Relaxed surfaces of BaSe2 (I4/mcm)

Miller indices refer to the conventional cell with roughly a = 6.7 Å, c = 8.4 Å. A slab's termination, or an adsorbate's site, needn't be the most stable one. Unless it was free, the lattice is the bulk crystal's, which may come from another functional.

A (112) slab (10 Ba and 20 Se atoms), relaxed in r2SCAN+rVV10 with the first 12 atoms held:
30
Lattice="6.3253 0 0 0 9.3868 0 0 0 31.5321" pbc="T T F"
Se 4.973 7.04 13.389
Ba 2.701 0 14.193
Se 5.864 1.147 14.193
Se 5.864 3.546 14.193
Ba 2.701 4.693 14.193
Se 0.429 7.04 14.997
Se 2.131 2.347 16.535
Ba 6.183 0 17.339
Ba 6.183 4.693 17.339
Se 3.021 5.84 17.339
Se 3.021 8.24 17.339
Se 3.911 2.347 18.144
Se 5.341 0.239 7.85
Ba 2.191 8.632 8.218
Se 5.384 7.309 8.463
Se 1.481 2.09 10.053
Ba 5.624 4.703 10.984
Se 2.417 5.753 11.04
Ba 5.481 9.38 11.105
Se 2.268 8.126 11.26
Se 3.195 2.362 11.739
Se 5.69 7.025 19.793
Se 0.291 1.26 20.272
Ba 3.404 0.007 20.427
Se 0.142 3.634 20.492
Ba 3.26 4.684 20.548
Se 1.078 7.296 21.479
Se 3.5 2.078 23.069
Ba 0.369 0.755 23.314
Se 3.543 9.148 23.682

A (100) slab (10 Ba and 20 Se atoms), relaxed in r2SCAN+rVV10 with the first 12 atoms held:
30
Lattice="6.6375 0 0 0 8.4809 0 0 0 32.3937" pbc="T T F"
Se 2.47 0 13.689
Se 4.167 4.24 13.689
Ba 0 2.12 14.537
Ba 0 6.361 14.537
Se 4.167 0 15.386
Se 2.47 4.24 15.386
Se 0.848 0 17.008
Se 5.789 4.24 17.008
Ba 3.319 2.12 17.856
Ba 3.319 6.361 17.856
Se 5.789 0 18.705
Se 0.848 4.24 18.705
Se 3.471 0.932 8.217
Ba 0 2.12 8.228
Se 3.166 3.309 8.217
Se 0.881 0.018 10.394
Se 5.756 4.222 10.394
Ba 3.319 6.361 11.184
Ba 3.319 2.12 11.305
Se 0.872 4.279 12.053
Se 5.765 8.442 12.053
Se 4.191 4.279 20.341
Se 2.446 8.442 20.341
Ba 0 2.12 21.089
Ba 0 6.361 21.21
Se 4.2 0.018 22
Se 2.438 4.222 22
Se 0.152 0.932 24.176
Ba 3.319 2.12 24.166
Se 6.485 3.309 24.176

A (312) slab (12 Ba and 24 Se atoms), relaxed in r2SCAN+rVV10 with the first 14 atoms held:
36
Lattice="6.3253 0 0 -1.2796 15.7007 0 0 0 27.1291" pbc="T T F"
Se 4.584 8.993 11.705
Se 1.101 12.887 11.662
Se 0.851 6.399 12.143
Ba 2.061 1.829 12.624
Ba 1.421 9.679 12.624
Se 2.632 5.109 13.105
Se 5.224 2.514 13.543
Se 1.101 14.322 13.586
Se 3.694 11.727 14.024
Ba 4.904 7.157 14.505
Ba 4.264 15.007 14.505
Se -0.851 10.437 14.986
Se 1.741 7.843 15.424
Se 5.224 3.949 15.467
Se 0.151 11.925 8.226
Se 2.736 2.604 8.285
Ba 1.446 7.271 9.048
Ba 0.616 15.074 9.086
Se 1.711 10.488 9.352
Se 1.564 4.036 9.793
Se 4.592 7.535 9.783
Se 4.416 1.038 10.012
Ba 4.729 4.226 10.671
Ba 4.279 12.127 10.705
Se 4.774 15.353 11.344
Se 1.551 1.483 15.785
Ba 2.046 4.709 16.424
Ba 1.596 12.61 16.458
Se 3.189 0.098 17.117
Se 1.734 9.301 17.346
Se 4.761 12.8 17.336
Se 4.615 6.348 17.777
Ba 5.709 1.762 18.043
Ba 4.879 9.565 18.081
Se 3.589 14.232 18.844
Se -0.151 4.911 18.903

A (323) slab (14 Ba and 28 Se atoms), relaxed in r2SCAN+rVV10 with the first 18 atoms held:
42
Lattice="10.7694 0 0 1.2939 11.2449 0 0 0 26.2042" pbc="T T F"
Se 9.998 3.888 11.003
Se 2.568 9.477 10.985
Ba 2.421 2.84 11.174
Ba 5.76 9.931 11.945
Se 5.613 3.294 12.134
Se 8.953 8.883 12.116
Se 6.659 1.171 12.528
Se 4.614 6.826 12.545
Ba 7.806 5.778 12.716
Ba 9.851 1.625 13.488
Se 2.274 0.577 13.659
Se 10.998 6.232 13.676
Se 1.274 4.109 14.071
Se 9.998 9.765 14.088
Ba 2.421 8.717 14.259
Ba 4.467 4.563 15.03
Se 7.659 3.515 15.202
Se 5.613 9.171 15.219
Se 11.288 9.177 7.821
Se 3.226 2.389 7.984
Ba 3.322 10.489 8.099
Ba 5.878 4.16 8.999
Se 6.725 8.948 9.013
Se 8.943 3.017 9.053
Se 4.628 0.996 9.336
Ba 9.312 11.041 9.436
Se 7.756 6.846 9.522
Ba 11.114 7.072 10.153
Se 3.56 5.962 10.568
Se 0.294 0.382 10.662
Se 6.594 7.021 15.543
Se 3.327 1.441 15.637
Ba 6.543 0.331 16.051
Se 9.902 0.557 16.682
Ba 9.639 7.607 16.769
Se 2.26 6.407 16.868
Ba 1.01 3.243 17.205
Se 8.714 4.386 17.151
Se 1.457 9.7 17.191
Ba 4.86 8.159 18.105
Se 3.662 5.014 18.22
Se 7.663 9.471 18.383

A (100) slab (10 Ba and 20 Se atoms), relaxed in r2SCAN+rVV10 with the first 10 atoms held:
30
Lattice="6.6375 0 0 0 8.4809 0 0 0 30.7717" pbc="T T F"
Se 4.167 0 12.915
Se 2.47 4.24 12.915
Se 0.848 0 14.537
Se 5.789 4.24 14.537
Ba 3.319 2.12 15.386
Ba 3.319 6.361 15.386
Se 5.789 0 16.234
Se 0.848 4.24 16.234
Se 2.47 0 17.856
Se 4.167 4.24 17.856
Se 0.95 0 7.906
Se 5.688 4.24 7.906
Ba 3.319 2.12 8.806
Ba 3.319 6.361 8.806
Se 5.815 0 9.52
Se 0.823 4.24 9.52
Se 2.52 0 11.171
Se 4.117 4.24 11.171
Ba 0 2.12 12.024
Ba 0 6.361 12.024
Ba 0 2.12 18.748
Ba 0 6.361 18.748
Se 4.117 0 19.601
Se 2.52 4.24 19.601
Se 0.823 0 21.252
Se 5.815 4.24 21.252
Ba 3.319 2.12 21.966
Ba 3.319 6.361 21.966
Se 5.688 0 22.865
Se 0.95 4.24 22.865

A (323) slab (14 Ba and 28 Se atoms), relaxed in r2SCAN+rVV10 with the first 18 atoms held:
42
Lattice="10.7694 0 0 1.2939 11.2449 0 0 0 25.8272" pbc="T T F"
Ba 5.76 4.055 10.985
Se 8.953 3.007 11.156
Se 6.907 8.662 11.174
Se 4.614 0.949 11.586
Se 7.953 6.539 11.568
Ba 9.1 11.146 11.757
Ba 11.145 6.993 12.528
Se 0.229 0.356 12.716
Se 3.568 5.945 12.699
Se 9.998 3.888 13.128
Se 2.568 9.477 13.111
Ba 2.421 2.84 13.299
Ba 5.76 9.931 14.071
Se 8.953 8.883 14.242
Se 5.613 3.294 14.259
Se 6.659 1.171 14.653
Se 4.614 6.826 14.671
Ba 7.806 5.778 14.842
Ba 7.296 9.45 8.076
Se 6.091 6.534 8.243
Se 10.425 8.42 8.153
Se 7.198 2.68 8.271
Se 8.27 0.582 8.537
Ba 8.997 5.39 8.7
Ba 0.554 1.167 9.551
Se 1.405 5.732 9.635
Se 4.896 11.168 9.636
Se 2.525 3.682 10.101
Ba 3.839 7.942 10.068
Se 11.428 9.298 10.111
Se 2.138 0.534 15.716
Se 11.041 6.151 15.726
Ba 9.727 1.891 15.759
Se 1.392 4.1 16.193
Se 9.964 9.91 16.191
Ba 2.243 8.666 16.276
Ba 4.57 4.443 17.127
Se 5.296 9.251 17.29
Se 7.476 3.299 17.584
Se 6.368 7.153 17.556
Se 3.142 1.413 17.675
Ba 6.271 0.383 17.752

A (321) slab (12 Ba and 24 Se atoms), relaxed in r2SCAN+rVV10 with the first 16 atoms held:
36
Lattice="6.3253 0 0 1.5632 16.4173 0 0 0 26.1342" pbc="T T F"
Se 4.584 4.519 11.018
Se 6.537 8.648 11.038
Se 1.992 7.106 11.498
Se 3.944 11.235 11.518
Ba 3.624 14.578 11.718
Ba 7.107 11.563 12.617
Se 0.851 2.618 12.837
Se 6.787 14.906 12.817
Se 2.632 1.076 13.297
Se 4.584 5.205 13.317
Ba 4.264 8.548 13.517
Ba 1.421 5.533 14.416
Se 1.101 8.876 14.616
Se 3.054 13.005 14.636
Se 4.834 11.463 15.096
Se 6.787 15.592 15.116
Se 1.207 6.981 7.856
Se 0.393 1.786 8.102
Ba 0.988 10.123 8.31
Ba 4.347 7.152 9.006
Se 4.098 10.464 9.24
Se 6.082 14.481 9.622
Se 1.566 12.995 9.745
Se 1.836 0.96 9.76
Ba 1.416 4.271 9.873
Ba 5.013 1.13 10.786
Ba 4.795 2.563 15.348
Ba 3.63 15.84 16.261
Se 1.647 2.734 16.374
Se 3.48 7.116 16.39
Se 5.289 5.63 16.512
Se 0.947 9.647 16.894
Ba 7.024 12.959 17.128
Ba 4.057 9.988 17.824
Se 3.09 1.908 18.033
Se 3.839 13.13 18.278

A (111) slab (24 Ba and 48 Se atoms), relaxed in r2SCAN+rVV10 with the first 28 atoms held:
72
Lattice="10.7694 0 0 2.5878 16.897 0 0 0 28.1195" pbc="T T F"
Se 5.156 3.771 12.007
Se 4.11 5.931 12.007
Se 11.835 12.219 12.007
Se 10.789 14.379 12.007
Ba 2.964 1.435 13.033
Ba 0.918 5.659 13.033
Se 8.495 6.721 13.01
Ba 9.642 9.883 13.033
Ba 7.597 14.108 13.033
Se 4.405 15.169 13.01
Se 6.156 0.373 13.056
Se 2.065 8.822 13.056
Se 10.541 1.164 14.06
Se 9.495 3.323 14.06
Se 6.45 9.612 14.06
Se 5.404 11.772 14.06
Ba 6.303 3.052 15.086
Se 3.111 4.114 15.063
Se 7.45 6.215 15.11
Ba 4.257 7.276 15.086
Ba 2.212 11.5 15.086
Se 9.789 12.562 15.063
Se 3.359 14.663 15.11
Ba 10.936 15.725 15.086
Se 4.11 0.716 16.113
Se 11.835 7.005 16.113
Se 10.789 9.164 16.113
Se 7.744 15.453 16.113
Se 6.713 4.342 7.052
Se 7.885 2.501 7.939
Se 1.706 3.422 8.767
Se 12.696 14.007 8.774
Se 5.872 5.563 8.943
Ba 4.807 2.386 9.033
Se 8.456 11.985 8.954
Ba 9.656 15.008 9.037
Ba 2.666 6.383 9.134
Ba 11.506 11.094 9.071
Se 9.502 8.66 9.923
Se 2.844 0.061 10.049
Se 6.548 14.848 9.964
Se 10.44 6.465 10.075
Se 7.136 0.913 10.9
Ba 8.356 4.051 10.867
Se 3.088 9.317 10.884
Ba 4.218 12.706 10.851
Ba 13.054 16.637 10.856
Se 0.811 3.018 10.952
Ba 6.413 8.285 10.998
Se 7.379 11.447 11.023
Se 8.566 1.488 17.096
Ba 9.532 4.65 17.121
Se 2.088 3.619 17.236
Se 4.365 9.918 17.167
Se 8.809 12.023 17.22
Ba 0.958 0.23 17.269
Ba 7.589 8.884 17.252
Ba 5.479 13.195 17.264
Se 5.505 6.471 18.045
Se 2.332 12.874 18.07
Se 6.443 4.275 18.197
Se 11.985 14.985 18.155
Ba 4.439 1.841 19.049
Ba 2.509 6.552 18.985
Ba 11.138 10.549 19.086
Ba 8.877 14.824 19.083
Se 7.489 0.95 19.166
Se 10.073 7.373 19.177
Se 5.837 15.825 19.346
Se 3.469 9.514 19.352
Se 8.06 10.434 20.18
Se 9.232 8.593 21.067

A (314) slab (14 Ba and 28 Se atoms), relaxed in r2SCAN+rVV10 with the first 16 atoms held:
42
Lattice="6.3253 0 0 0.6398 19.8002 0 0 0 26.2751" pbc="T T F"
Se 3.271 4.981 10.917
Se 2.381 1.413 11.265
Se 3.021 18.938 12.027
Ba 2.701 7.95 12.392
Se 0.429 10.431 12.409
Se 2.131 15.369 12.375
Ba 6.183 17.85 12.392
Se 5.864 6.863 12.756
Se 5.864 4.587 13.519
Se 4.973 1.019 13.867
Ba 2.701 3.5 13.883
Ba 6.183 13.4 13.883
Se 3.911 15.881 13.9
Se 3.021 12.313 14.248
Se 3.021 10.037 15.011
Se 2.131 6.469 15.358
Se 2.951 10.782 8.03
Se 5.554 18.201 8.068
Ba 6.179 11.197 8.509
Se 2.268 8.622 8.886
Se 5.716 16.003 9.319
Ba 2.599 17.145 9.345
Se 1.421 4.753 9.418
Ba 5.456 6.968 9.506
Se 6.887 19.584 9.459
Se 6.03 13.477 10.568
Ba 5.575 2.508 10.876
Se 4.926 9.813 11.007
Ba 2.908 12.502 11.037
Ba 3.134 18.748 15.238
Se 0.476 1.637 15.268
Ba 6.152 8.942 15.399
Se 6.337 17.773 15.707
Ba 6.271 4.482 16.769
Se 5.48 11.666 16.816
Se 3.981 6.697 16.857
Ba 3.443 14.105 16.93
Se 6.651 15.247 16.956
Se 3.134 2.828 17.389
Ba 5.548 0.253 17.766
Se 2.451 0.668 18.245
Se 0.487 13.049 18.207
